Relaxed crystal structures

BaAu5Sn2 (Immm), relaxed in r2SCAN:
{"group": "Immm", "cell": {"a": 4.589, "b": 7.356, "c": 11.157}, "sites": [["Ba", "2a", 0, 0, 0], ["Au", "2d", 0.5, 0, 0.5], ["Au", "8l", 0, 0.1887, 0.3712], ["Sn", "4j", 0.5, 0, 0.2555]]}

La2Au5Sn3 (C2/c), relaxed in r2SCAN:
{"group": "C2/c", "cell": {"a": 12.912, "b": 12.943, "c": 6.612, "beta": 120.2}, "sites": [["La", "8f", 0.2368, 0.1286, 0.2458], ["Au", "4e", 0, 0.0133, 0.25], ["Au", "4e", 0, 0.2469, 0.25], ["Au", "4e", 0, 0.7267, 0.25], ["Au", "8f", 0.1441, 0.3832, 0.1732], ["Sn", "4e", 0, 0.5099, 0.25], ["Sn", "8f", 0.1231, 0.131, 0.649]]}

La2Au5Sn3 (P-4m2), relaxed in r2SCAN:
{"group": "P-4m2", "cell": {"a": 4.612, "c": 11.191}, "sites": [["La", "2g", 0, 0.5, 0.2493], ["Au", "1a", 0, 0, 0], ["Au", "1b", 0.5, 0.5, 0], ["Au", "1c", 0.5, 0.5, 0.5], ["Sn", "1d", 0, 0, 0.5], ["Au", "2g", 0, 0.5, 0.6348], ["Sn", "2g", 0, 0.5, 0.8679]]}

CaAu2Sn3 (C2/m), relaxed in r2SCAN:
{"group": "C2/m", "cell": {"a": 16.775, "b": 4.416, "c": 8.656, "beta": 113.9}, "sites": [["Ca", "4i", 0.1186, 0, 0.1252], ["Au", "4i", 0.2041, 0, 0.6615], ["Au", "4i", 0.4913, 0, 0.1544], ["Sn", "4i", 0.0374, 0, 0.6811], ["Sn", "4i", 0.3142, 0, 0.1375], ["Sn", "4i", 0.3407, 0, 0.5553]]}

Rb2Au12Sn7 (P-3), relaxed in r2SCAN:
{"group": "P-3", "cell": {"a": 10.519, "c": 5.097}, "sites": [["Rb", "2d", "1/3", "2/3", 0.2788], ["Au", "6g", 0.0566, 0.4407, 0.6986], ["Au", "6g", 0.124, 0.8717, 0.3338], ["Sn", "1a", 0, 0, 0], ["Sn", "6g", 0.0986, 0.7131, 0.8316]]}

Rb2Au12Sn7 (P-6), relaxed in r2SCAN:
{"group": "P-6", "cell": {"a": 11.036, "c": 4.549}, "sites": [["Rb", "1c", "1/3", "2/3", 0], ["Rb", "1f", "2/3", "1/3", 0.5], ["Sn", "1a", 0, 0, 0], ["Sn", "3j", 0.3729, 0.2229, 0], ["Sn", "3k", 0.0727, 0.3729, 0.5], ["Au", "3j", 0.4841, 0.042, 0], ["Au", "3j", 0.1838, 0.3222, 0], ["Au", "3k", 0.3731, 0.4312, 0.5], ["Au", "3k", 0.1982, 0.1139, 0.5]]}

BaSr2Au8Sn3 (C2/m), relaxed in r2SCAN:
{"group": "C2/m", "cell": {"a": 17.495, "b": 4.671, "c": 9.784, "beta": 122.92}, "sites": [["Ba", "2a", 0, 0, 0], ["Sr", "4i", 0.3002, 0, 0.3411], ["Au", "4i", 0.1215, 0, 0.3949], ["Au", "4i", 0.1373, 0, 0.8376], ["Au", "4i", 0.3497, 0, 0.7273], ["Au", "4i", 0.4912, 0, 0.3031], ["Sn", "2c", 0, 0, 0.5], ["Sn", "4i", 0.3259, 0, 0.9821]]}

BaSr2Au8Sn3 (Pnnm), relaxed in r2SCAN:
{"group": "Pnnm", "cell": {"a": 14.483, "b": 9.682, "c": 4.724}, "sites": [["Ba", "2a", 0, 0, 0], ["Sr", "4g", 0.3046, 0.0069, 0], ["Au", "4g", 0.1294, 0.285, 0], ["Au", "4g", 0.1371, 0.7126, 0], ["Au", "4g", 0.3418, 0.377, 0], ["Au", "4g", 0.503, 0.804, 0], ["Sn", "2c", 0, 0.5, 0], ["Sn", "4g", 0.327, 0.6588, 0]]}

AgAu4Sn (C2/m), relaxed in r2SCAN:
{"group": "C2/m", "cell": {"a": 5.058, "b": 8.977, "c": 5.091, "beta": 107.57}, "sites": [["Ag", "2a", 0, 0, 0], ["Au", "4g", 0, 0.3326, 0], ["Au", "4h", 0, 0.1645, 0.5], ["Sn", "2d", 0, 0.5, 0.5]]}

AgAu4Sn (C2), relaxed in r2SCAN:
{"group": "C2", "cell": {"a": 8.856, "b": 5.148, "c": 5.728, "beta": 122.49}, "sites": [["Sn", "2a", 0, 0, 0], ["Au", "4c", 0.3306, 0.0025, -0.0061], ["Ag", "2b", 0, 0.1857, 0.5], ["Au", "4c", 0.3352, 0.1799, 0.501]]}
